Relaxed point defects in Sr3Sn5 (Cmcm)

Each is one defect in a periodic cell, named by the atoms that it adds and removes. Nearby atoms may have rearranged, and its site needn't be the most stable one. Unless it was free, the lattice is the bulk crystal's, which may come from another functional.

One interstitial Ni atom (NiSn40Sr24), relaxed in r2SCAN with the lattice free:
65
Lattice="10.7197 8.7593 0 -10.7044 8.7397 0 -0.0076 -8.7495 10.9471" pbc="T T T"
Sr -2.155 4.357 0.006
Sr 2.147 4.359 0.009
Sr 3.196 8.723 0.034
Sr -2.183 13.117 0.037
Sr -3.173 8.745 0.07
Sr 2.171 13.153 0.073
Sn -0.013 7.113 0.607
Sn -5.348 11.482 0.589
Sn 5.361 11.5 0.604
Sn 0.008 15.877 0.583
Sr -0.001 1.314 2.734
Sn -3.25 2.53 2.725
Sn 3.246 2.535 2.732
Sn -0.011 4.786 2.729
Sr -5.358 5.686 2.748
Sr 5.354 5.696 2.731
Sn -8.613 6.917 2.734
Sn 2.099 6.927 2.746
Sn 8.601 6.926 2.709
Sn -5.354 9.15 2.745
Sn 5.358 9.159 2.735
Sr 0.007 10.063 2.745
Sn 3.253 11.284 2.747
Sn -2.111 6.916 2.77
Sn -3.242 11.279 2.754
Sn -0.003 13.536 2.75
Sn -0.021 -1.636 4.873
Sn -5.356 2.733 4.89
Sn 5.353 2.751 4.875
Sn 0 7.127 4.896
Sr -3.18 -0.004 5.409
Sr 3.188 -0.026 5.445
Sr -2.19 4.368 5.442
Sr 2.164 4.403 5.406
Sr -8.565 4.349 5.47
Sr 8.557 4.367 5.473
Sr -3.212 8.739 5.496
Sr 3.232 8.751 5.493
Sn 5.426 6.045 6.038
Sn -0.04 1.632 6.064
Sn -5.359 5.982 6.076
Sn 0.002 10.351 6.072
Sn -0.011 -4.792 8.213
Sn -3.231 -2.582 8.213
Sn 3.242 -2.586 8.213
Sr -0.004 -1.335 8.213
Sn -5.22 -0.378 8.213
Sn 5.303 -0.408 8.213
Sn 2.079 1.626 8.213
Sn -2.16 1.741 8.213
Sn -8.61 1.81 8.213
Sn 8.598 1.836 8.213
Sr -5.362 3.055 8.213
Sr 5.302 3.078 8.213
Sn -0.163 3.972 8.213
Ni 2.305 4.093 8.213
Sn -3.243 6.2 8.213
Sn 3.303 6.326 8.213
Sr 0.014 7.4 8.213
Sn -0.013 -7.148 10.355
Sn 5.345 -2.758 10.351
Sn -5.293 -2.714 10.388
Sn -0.04 1.632 10.362
Sr -7.488 -0.008 10.933
Sr 7.492 -0.001 10.931
